Relaxed structures from a DFT study of the (32-51) twin boundary in hcp Ru

They can include metastable forms and reference structures, such as a clean host or a free molecule. Learned potentials proposed many of the starting structures, and made any amorphous part.

One form of the boundary (Ru92), relaxed in r2SCAN:
92
Lattice="6.3328 0 0 -2.3271 7.9961 0 0 0 25.0832" pbc="T T T"
Ru 0.408 6.847 0.042
Ru 0.135 4.248 0.509
Ru 3.87 3.748 0.594
Ru 1.003 0.631 1.149
Ru 3.597 1.15 1.061
Ru -1.598 6.048 1.546
Ru 2.154 5.524 1.631
Ru 5.598 2.404 2.241
Ru 1.847 2.923 2.15
Ru 2.996 7.833 2.647
Ru 0.418 7.315 2.715
Ru 0.132 4.702 3.108
Ru 3.865 4.175 3.19
Ru 1.002 1.08 3.846
Ru 3.588 1.599 3.765
Ru -1.573 6.526 4.179
Ru 2.158 5.958 4.262
Ru 1.833 3.34 4.823
Ru -0.727 2.851 4.925
Ru 5.34 0.337 5.425
Ru 0.415 7.813 5.462
Ru 0.128 5.187 5.643
Ru 3.894 4.638 5.676
Ru 0.997 1.567 6.822
Ru 3.603 2.035 6.822
Ru 2.138 6.316 6.822
Ru -1.634 6.887 6.822
Ru 3.894 4.638 7.969
Ru 0.128 5.187 8.002
Ru 5.34 0.337 8.22
Ru 0.415 7.813 8.183
Ru -0.727 2.851 8.719
Ru 1.833 3.34 8.822
Ru 2.158 5.958 9.383
Ru -1.573 6.526 9.466
Ru 1.002 1.08 9.799
Ru 3.588 1.599 9.88
Ru 3.865 4.175 10.455
Ru 0.132 4.702 10.537
Ru 0.418 7.315 10.93
Ru 2.996 7.833 10.997
Ru 5.598 2.404 11.404
Ru 1.847 2.923 11.494
Ru 2.154 5.524 12.014
Ru -1.598 6.048 12.099
Ru 1.003 0.631 12.496
Ru 3.597 1.15 12.584
Ru 3.87 3.748 13.051
Ru 0.135 4.248 13.136
Ru 0.408 6.847 13.603
Ru 3.003 7.366 13.69
Ru 5.604 1.948 14.087
Ru 1.851 2.472 14.172
Ru 2.158 5.073 14.692
Ru -1.592 5.592 14.782
Ru 1.01 0.163 15.189
Ru 3.588 0.681 15.256
Ru 3.874 3.294 15.65
Ru 0.14 3.821 15.731
Ru 0.418 6.397 16.306
Ru 3.003 6.916 16.387
Ru 5.579 1.47 16.721
Ru 1.848 2.038 16.804
Ru 2.172 4.656 17.364
Ru 4.733 5.145 17.467
Ru 3.59 0.183 18.003
Ru -1.334 7.659 17.966
Ru 3.878 2.809 18.185
Ru 0.112 3.358 18.217
Ru 5.64 1.109 19.364
Ru 1.867 1.68 19.364
Ru 0.402 5.961 19.364
Ru 3.008 6.429 19.364
Ru 3.878 2.809 20.543
Ru 0.112 3.358 20.511
Ru 3.59 0.183 20.725
Ru -1.334 7.659 20.762
Ru 4.733 5.145 21.261
Ru 2.172 4.656 21.364
Ru 1.848 2.038 21.924
Ru 5.579 1.47 22.007
Ru 3.003 6.916 22.341
Ru 0.418 6.397 22.422
Ru 0.14 3.821 22.997
Ru 3.874 3.294 23.079
Ru 1.01 0.163 23.539
Ru 3.588 0.681 23.472
Ru -1.592 5.592 23.946
Ru 2.158 5.073 24.036
Ru 5.604 1.948 24.641
Ru 1.851 2.472 24.556
Ru 3.003 7.366 25.038

One form of the boundary (Ru178), relaxed in r2SCAN:
178
Lattice="12.6655 0 0 -2.3271 7.9961 0 0 0 24.2902" pbc="T T T"
Ru 0.979 3.565 0.119
Ru 7.331 3.561 0.141
Ru 4.735 3.033 0.211
Ru 11.067 3.036 0.22
Ru 4.438 0.434 0.616
Ru 10.781 0.451 0.723
Ru -0.473 7.923 0.791
Ru 5.871 7.928 0.847
Ru -0.753 5.348 1.235
Ru 2.994 4.835 1.321
Ru 9.34 4.83 1.336
Ru 5.59 5.351 1.25
Ru 2.715 2.22 1.682
Ru 9.067 2.218 1.725
Ru 0.123 1.698 1.775
Ru 6.467 1.705 1.759
Ru 10.184 7.12 2.343
Ru 1.241 6.586 2.417
Ru 7.616 6.602 2.438
Ru 3.854 7.129 2.36
Ru 4.761 3.514 2.845
Ru 0.98 4.034 2.768
Ru 7.344 4.032 2.812
Ru 11.072 3.475 2.882
Ru 4.43 0.882 3.165
Ru 10.765 0.862 3.42
Ru 1.85 0.358 3.494
Ru 8.216 0.379 3.52
Ru -0.762 5.819 3.972
Ru 5.604 5.827 3.997
Ru 3.006 5.344 4.063
Ru 9.319 5.356 4.099
Ru 2.701 2.738 4.236
Ru 0.148 2.145 4.308
Ru 6.446 2.118 4.282
Ru 9.046 2.707 4.289
Ru 1.226 6.941 5.207
Ru 3.971 7.517 5.303
Ru 4.339 1.329 5.545
Ru 4.684 3.867 5.471
Ru 11.08 3.863 5.464
Ru 0.98 4.342 5.466
Ru 7.278 4.408 5.479
Ru 7.601 7.103 5.464
Ru 10.23 7.593 5.507
Ru 0.157 2.181 6.637
Ru 6.488 2.165 6.7
Ru 2.701 2.84 6.735
Ru 9.055 2.757 6.667
Ru 9.354 5.383 6.837
Ru 2.989 5.448 6.854
Ru -0.691 5.901 6.879
Ru 5.589 5.904 6.9
Ru 1.898 0.423 7.433
Ru 8.207 0.428 7.419
Ru 10.764 0.924 7.513
Ru 4.469 0.976 7.857
Ru 11.095 3.55 8.047
Ru 4.772 3.612 8.1
Ru 7.349 4.092 8.136
Ru 1.003 4.113 8.167
Ru 7.631 6.663 8.482
Ru 10.214 7.174 8.549
Ru 1.268 6.663 8.563
Ru 3.852 7.192 8.632
Ru 0.155 1.75 9.147
Ru 6.489 1.778 9.223
Ru 9.086 2.283 9.218
Ru 2.736 2.292 9.272
Ru 3.014 4.902 9.63
Ru 9.352 4.9 9.599
Ru -0.739 5.417 9.695
Ru 5.608 5.426 9.698
Ru -0.462 7.987 10.145
Ru 5.896 7.992 10.105
Ru 10.806 0.511 10.202
Ru 4.451 0.515 10.375
Ru 4.754 3.113 10.745
Ru 11.087 3.099 10.707
Ru 0.994 3.626 10.818
Ru 7.347 3.638 10.811
Ru 1.268 6.221 11.22
Ru 7.628 6.231 11.183
Ru 3.876 6.743 11.273
Ru 10.214 6.738 11.282
Ru 0.137 1.322 11.801
Ru 6.488 1.33 11.825
Ru 2.725 1.84 11.911
Ru 9.083 1.842 11.852
Ru 3.007 4.435 12.286
Ru 9.36 4.431 12.264
Ru -0.729 4.96 12.365
Ru 5.603 4.963 12.356
Ru 5.9 7.562 12.762
Ru 10.811 0.073 12.937
Ru -0.443 7.545 12.868
Ru 4.467 0.068 12.992
Ru 4.748 2.645 13.396
Ru 11.092 2.648 13.381
Ru 0.999 3.166 13.481
Ru 7.345 3.161 13.466
Ru 7.623 5.776 13.827
Ru 1.271 5.778 13.87
Ru 3.871 6.291 13.904
Ru 10.216 6.298 13.921
Ru 0.155 0.876 14.488
Ru 6.485 0.867 14.506
Ru 2.723 1.394 14.583
Ru 9.097 1.41 14.562
Ru 9.358 3.962 14.913
Ru 2.995 3.964 14.957
Ru -0.734 4.521 15.028
Ru 5.577 4.482 14.991
Ru 5.908 7.114 15.31
Ru -0.427 7.134 15.565
Ru 8.489 7.638 15.639
Ru 2.122 7.618 15.666
Ru 4.735 2.169 16.142
Ru 11.1 2.177 16.117
Ru 1.019 2.64 16.244
Ru 7.333 2.652 16.208
Ru 1.293 5.289 16.434
Ru 7.638 5.258 16.381
Ru 3.892 5.878 16.427
Ru 10.19 5.851 16.454
Ru 6.367 0.479 17.448
Ru 9.113 1.055 17.352
Ru 2.737 0.893 17.609
Ru 3.061 3.588 17.624
Ru 9.359 3.654 17.611
Ru -0.742 4.133 17.609
Ru 5.654 4.129 17.616
Ru 0.108 0.403 17.652
Ru 5.999 6.667 17.69
Ru 1.283 5.239 18.812
Ru 3.851 5.831 18.845
Ru 10.181 5.815 18.782
Ru 7.637 5.157 18.88
Ru 4.75 2.092 19.045
Ru 11.029 2.095 19.024
Ru 7.35 2.549 18.999
Ru 0.984 2.613 18.982
Ru 2.131 7.568 19.564
Ru 8.44 7.573 19.578
Ru -0.426 7.072 19.658
Ru 5.869 7.021 20.002
Ru -0.757 4.446 20.192
Ru 5.566 4.384 20.245
Ru 2.989 3.904 20.281
Ru 9.335 3.883 20.312
Ru 2.707 1.333 20.627
Ru 0.124 0.822 20.694
Ru 9.071 1.333 20.708
Ru 6.487 0.804 20.777
Ru 10.183 6.246 21.292
Ru 1.253 5.713 21.363
Ru 7.602 5.704 21.417
Ru 3.849 6.218 21.368
Ru 0.986 3.096 21.745
Ru 4.731 2.57 21.843
Ru 11.077 2.579 21.84
Ru 7.325 3.094 21.775
Ru 4.443 0.004 22.25
Ru 10.801 0.009 22.29
Ru -0.467 7.485 22.347
Ru 5.888 7.481 22.52
Ru -0.749 4.897 22.853
Ru 5.585 4.883 22.89
Ru 2.991 4.358 22.956
Ru 9.344 4.37 22.963
Ru 2.711 1.765 23.329
Ru 0.125 1.258 23.427
Ru 6.463 1.253 23.418
Ru 9.07 1.775 23.365
Ru 10.202 6.674 23.946
Ru 1.255 6.154 23.997
Ru 3.85 6.666 23.97
Ru 7.613 6.156 24.056

One form of the boundary (Ru90), relaxed in r2SCAN:
90
Lattice="6.3328 0 0 -2.3271 7.9961 0 0 0 24.5833" pbc="T T T"
Ru -1.618 6.157 0.117
Ru 2.123 5.639 0.174
Ru 5.58 2.525 0.822
Ru 1.837 3.062 0.763
Ru 2.97 7.953 1.202
Ru 0.408 7.433 1.277
Ru 0.095 4.81 1.62
Ru 3.863 4.303 1.887
Ru 3.566 1.738 2.339
Ru 0.986 1.271 2.487
Ru 2.111 6.051 2.738
Ru -1.632 6.654 2.714
Ru -0.76 2.923 3.562
Ru 1.948 3.468 3.641
Ru 5.301 0.316 3.931
Ru 0.377 7.858 3.932
Ru 0.033 5.292 4.05
Ru 2.162 6.166 5.197
Ru -1.619 6.86 5.223
Ru 1.008 1.493 5.31
Ru 3.624 1.958 5.355
Ru 3.903 4.473 5.969
Ru 0.13 5.051 6.377
Ru 5.331 0.163 6.644
Ru 0.446 7.687 6.584
Ru -0.702 2.727 7.086
Ru 1.867 3.249 7.137
Ru 2.185 5.837 7.742
Ru -1.573 6.367 7.783
Ru 1.022 0.965 8.139
Ru 3.609 1.489 8.231
Ru 3.895 4.056 8.659
Ru 0.148 4.584 8.896
Ru 0.436 7.182 9.263
Ru 3.013 7.703 9.357
Ru 5.618 2.29 9.745
Ru 1.884 2.813 9.808
Ru 2.166 5.397 10.364
Ru -1.583 5.916 10.417
Ru 1.023 0.506 10.814
Ru 3.614 1.03 10.909
Ru 3.899 3.627 11.334
Ru 0.157 4.133 11.518
Ru 0.434 6.722 11.934
Ru 3.022 7.233 12.027
Ru 5.624 1.839 12.409
Ru 1.883 2.357 12.465
Ru 2.169 4.934 13.055
Ru -1.574 5.471 13.114
Ru 1.036 0.043 13.494
Ru 3.597 0.563 13.568
Ru 3.911 3.186 13.912
Ru 0.142 3.693 14.178
Ru 0.44 6.258 14.631
Ru 3.02 6.725 14.779
Ru 5.638 1.342 15.006
Ru 1.894 1.945 15.029
Ru 2.058 4.528 15.932
Ru 4.766 5.073 15.854
Ru 3.629 0.138 16.224
Ru -1.295 7.68 16.222
Ru 3.973 2.704 16.341
Ru 5.625 1.136 17.514
Ru 1.843 1.83 17.489
Ru 0.381 6.038 17.646
Ru 2.998 6.503 17.601
Ru 0.102 3.523 18.261
Ru 3.875 2.945 18.669
Ru 3.56 0.309 18.875
Ru -1.325 7.833 18.936
Ru 2.139 4.747 19.429
Ru 4.708 5.269 19.378
Ru 1.821 2.159 20.034
Ru 5.578 1.629 20.075
Ru 2.984 7.031 20.431
Ru 0.396 6.507 20.523
Ru 0.111 3.94 20.951
Ru 3.858 3.412 21.188
Ru 0.993 0.293 21.649
Ru 3.569 0.814 21.555
Ru -1.613 5.706 22.036
Ru 2.121 5.183 22.099
Ru 5.589 2.08 22.709
Ru 1.839 2.599 22.656
Ru 2.982 7.49 23.106
Ru 0.391 6.966 23.2
Ru 0.107 4.369 23.626
Ru 3.849 3.863 23.809
Ru 3.572 1.274 24.226
Ru 0.984 0.763 24.318

One form of the boundary (Ru90), relaxed in r2SCAN:
90
Lattice="6.3328 0 0 -2.3271 7.9961 0 0 0 24.5801" pbc="T T T"
Ru 4.761 3.04 0.435
Ru 1.019 3.569 0.365
Ru 4.468 0.443 0.964
Ru -0.44 7.93 0.956
Ru 3.034 4.833 1.542
Ru -0.72 5.348 1.467
Ru 2.757 2.234 1.905
Ru 0.16 1.698 2.016
Ru 3.863 7.097 2.554
Ru 1.288 6.583 2.666
Ru 1.051 4.029 3.04
Ru 4.807 3.48 3.108
Ru 1.813 0.387 3.496
Ru 4.444 0.862 3.66
Ru 3.079 5.321 4.276
Ru -0.674 5.813 4.26
Ru 2.764 2.738 4.463
Ru 0.162 2.14 4.582
Ru 4.016 7.568 5.391
Ru 0.999 4.322 5.748
Ru 1.52 6.828 5.683
Ru 2.461 0.673 5.803
Ru 4.762 3.821 5.77
Ru 0.14 2.161 6.967
Ru 2.74 2.819 7.07
Ru 3.058 5.443 7.174
Ru -0.685 5.884 7.218
Ru 4.396 0.945 7.922
Ru 1.754 0.465 8.061
Ru 4.784 3.565 8.411
Ru 1.015 4.124 8.45
Ru 1.262 6.663 8.874
Ru 3.826 7.161 9.022
Ru 0.119 1.776 9.529
Ru 2.737 2.285 9.612
Ru 2.994 4.878 9.977
Ru -0.755 5.416 10.052
Ru 4.435 0.513 10.587
Ru -0.469 7.991 10.592
Ru 4.727 3.112 11.097
Ru 0.979 3.638 11.162
Ru 1.254 6.216 11.548
Ru 3.848 6.73 11.654
Ru 0.125 1.334 12.158
Ru 2.711 1.846 12.269
Ru 2.987 4.427 12.655
Ru -0.755 4.956 12.725
Ru 4.446 0.066 13.246
Ru -0.463 7.553 13.254
Ru 4.726 2.649 13.757
Ru 0.972 3.163 13.832
Ru 1.249 5.762 14.195
Ru 3.846 6.298 14.306
Ru 0.143 0.9 14.845
Ru 2.717 1.413 14.956
Ru 2.954 3.967 15.33
Ru -0.802 4.516 15.398
Ru 2.193 7.609 15.786
Ru -0.439 7.134 15.95
Ru 4.679 2.183 16.55
Ru 0.927 2.675 16.566
Ru 1.242 5.258 16.753
Ru 3.844 5.856 16.872
Ru -0.01 0.428 17.681
Ru 2.485 1.168 17.973
Ru 3.007 3.674 18.038
Ru -0.757 4.175 18.06
Ru 1.545 7.323 18.093
Ru 3.866 5.835 19.257
Ru 1.266 5.177 19.36
Ru 4.69 2.112 19.508
Ru 0.947 2.553 19.464
Ru -0.39 7.051 20.212
Ru 2.252 7.531 20.351
Ru 2.991 3.872 20.74
Ru -0.779 4.432 20.701
Ru 2.744 1.333 21.164
Ru 0.18 0.835 21.312
Ru 3.887 6.22 21.819
Ru 1.269 5.711 21.902
Ru 4.76 2.58 22.342
Ru 1.012 3.118 22.267
Ru 4.475 0.005 22.882
Ru -0.43 7.483 22.877
Ru -0.721 4.884 23.387
Ru 3.026 4.358 23.452
Ru 2.752 1.78 23.838
Ru 0.157 1.266 23.944
Ru 3.88 6.662 24.448
Ru 1.294 6.15 24.559

The cleaved cell (Ru92, net moment 7.9 μB), relaxed in r2SCAN:
92
Lattice="6.3328 0 0 -2.3271 7.9961 0 0 0 38.0832" pbc="T T F"
Ru 3.879 4.655 7.003
Ru 0.126 5.135 7.065
Ru 0.424 7.731 7.492
Ru 5.344 0.303 7.59
Ru -0.758 2.902 7.965
Ru 1.834 3.409 8.063
Ru 2.156 5.98 8.471
Ru -1.637 6.498 8.538
Ru 1.045 1.076 9.003
Ru 3.58 1.603 9.074
Ru 3.892 4.175 9.514
Ru 0.142 4.7 9.601
Ru 0.414 7.289 10.048
Ru 3.015 7.83 10.139
Ru 5.61 2.408 10.583
Ru 1.863 2.941 10.678
Ru 2.15 5.531 11.144
Ru -1.602 6.041 11.225
Ru 1.002 0.623 11.663
Ru 3.592 1.15 11.741
Ru 3.878 3.752 12.194
Ru 0.135 4.261 12.278
Ru 0.411 6.84 12.749
Ru 3.007 7.358 12.847
Ru 5.606 1.952 13.236
Ru 1.862 2.476 13.321
Ru 2.16 5.075 13.829
Ru -1.594 5.594 13.914
Ru 1.017 0.165 14.337
Ru 3.592 0.683 14.403
Ru 3.876 3.302 14.801
Ru 0.144 3.826 14.88
Ru 0.418 6.397 15.45
Ru 3.004 6.916 15.529
Ru 5.581 1.469 15.872
Ru 1.85 2.043 15.951
Ru 2.177 4.662 16.515
Ru 4.735 5.151 16.622
Ru 3.59 0.182 17.147
Ru -1.331 7.665 17.109
Ru 3.885 2.803 17.325
Ru 0.116 3.365 17.36
Ru 5.64 1.117 18.507
Ru 1.871 1.69 18.507
Ru 0.403 5.969 18.529
Ru 3.014 6.44 18.515
Ru 3.879 2.814 19.693
Ru 0.112 3.363 19.658
Ru 3.59 0.189 19.873
Ru -1.33 7.669 19.91
Ru 4.734 5.15 20.409
Ru 2.173 4.658 20.507
Ru 5.578 1.472 21.148
Ru 1.846 2.044 21.07
Ru 3.004 6.919 21.482
Ru 0.417 6.398 21.562
Ru 0.138 3.828 22.14
Ru 3.874 3.299 22.223
Ru 3.588 0.68 22.613
Ru 1.011 0.163 22.676
Ru -1.596 5.594 23.097
Ru 2.153 5.078 23.184
Ru 1.855 2.478 23.698
Ru 5.606 1.954 23.78
Ru 3.001 7.362 24.183
Ru 0.41 6.841 24.272
Ru 3.875 3.75 24.834
Ru 0.138 4.256 24.75
Ru 3.596 1.145 25.262
Ru 1.006 0.622 25.353
Ru -1.604 6.041 25.787
Ru 2.146 5.527 25.873
Ru 1.856 2.938 26.35
Ru 5.6 2.413 26.436
Ru 0.414 7.306 26.942
Ru 2.995 7.82 26.863
Ru 0.131 4.723 27.397
Ru 3.876 4.193 27.491
Ru 1.006 1.077 28.039
Ru 3.607 1.615 27.951
Ru -1.595 6.481 28.479
Ru 2.157 5.956 28.565
Ru 1.845 3.387 29.007
Ru -0.691 2.859 29.082
Ru 5.287 0.281 29.551
Ru 0.419 7.761 29.616
Ru 0.099 5.192 30.02
Ru 3.841 4.682 30.117
Ru 3.607 2.087 30.497
Ru 1.017 1.52 30.592
Ru -1.61 6.914 31.015
Ru 2.142 6.426 31.08

The cleaved cell (Ru92, net moment 0.7 μB), relaxed in r2SCAN:
92
Lattice="6.3328 0 0 -2.3271 7.9961 0 0 0 38.0832" pbc="T T F"
Ru -1.59 6.951 6.585
Ru 0.97 1.539 6.929
Ru 3.602 2.047 7.049
Ru 3.879 4.64 7.45
Ru 0.119 5.184 7.54
Ru 0.411 7.737 7.923
Ru 5.318 0.287 7.989
Ru -0.72 2.873 8.436
Ru 1.846 3.405 8.519
Ru 2.158 5.958 8.965
Ru -1.607 6.477 9.079
Ru 1.021 1.071 9.475
Ru 3.591 1.601 9.589
Ru 3.88 4.196 10.044
Ru 0.132 4.723 10.125
Ru 0.418 7.306 10.584
Ru 2.999 7.828 10.662
Ru 5.604 2.413 11.094
Ru 1.857 2.933 11.182
Ru 2.146 5.528 11.631
Ru -1.601 6.043 11.754
Ru 1.003 0.625 12.18
Ru 3.594 1.144 12.272
Ru 3.875 3.748 12.698
Ru 0.14 4.259 12.779
Ru 0.411 6.843 13.264
Ru 3.002 7.36 13.345
Ru 5.607 1.954 13.747
Ru 1.856 2.48 13.831
Ru 2.154 5.077 14.341
Ru -1.597 5.592 14.432
Ru 1.011 0.162 14.853
Ru 3.59 0.683 14.921
Ru 3.874 3.304 15.313
Ru 0.139 3.827 15.389
Ru 0.417 6.397 15.961
Ru 3.002 6.918 16.043
Ru 5.581 1.47 16.384
Ru 1.847 2.043 16.46
Ru 2.176 4.659 17.021
Ru 4.735 5.153 17.132
Ru -1.33 7.67 17.617
Ru 3.591 0.182 17.659
Ru 3.879 2.805 17.836
Ru 0.11 3.366 17.871
Ru 5.639 1.118 19.021
Ru 1.87 1.693 19.021
Ru 3.014 6.441 19.018
Ru 0.403 5.972 19.05
Ru 3.883 2.813 20.204
Ru 0.116 3.364 20.168
Ru 3.589 0.192 20.386
Ru -1.33 7.667 20.419
Ru 4.733 5.151 20.92
Ru 2.174 4.66 21.014
Ru 1.849 2.042 21.58
Ru 5.579 1.473 21.66
Ru 3.005 6.92 21.994
Ru 0.418 6.398 22.069
Ru 0.142 3.828 22.649
Ru 3.876 3.297 22.732
Ru 3.59 0.682 23.129
Ru 1.017 0.164 23.191
Ru -1.592 5.594 23.611
Ru 2.159 5.079 23.692
Ru 1.858 2.478 24.21
Ru 5.604 1.954 24.29
Ru 3.009 7.363 24.684
Ru 0.41 6.84 24.784
Ru 3.877 3.754 25.345
Ru 0.133 4.256 25.254
Ru 3.594 1.154 25.794
Ru 1.007 0.629 25.869
Ru -1.608 6.045 26.312
Ru 2.147 5.526 26.361
Ru 1.861 2.94 26.867
Ru 5.601 2.411 26.952
Ru 3.013 7.834 27.361
Ru 0.406 7.293 27.469
Ru 0.142 4.694 27.915
Ru 3.895 4.162 28.013
Ru 1.036 1.075 28.543
Ru 3.592 1.6 28.467
Ru 2.152 5.981 29.015
Ru -1.624 6.52 28.978
Ru 1.839 3.424 29.483
Ru -0.731 2.885 29.576
Ru 5.313 0.242 29.982
Ru 0.424 7.734 30.041
Ru 0.097 5.156 30.479
Ru 3.856 4.788 30.558
Ru 2.185 6.309 31.498
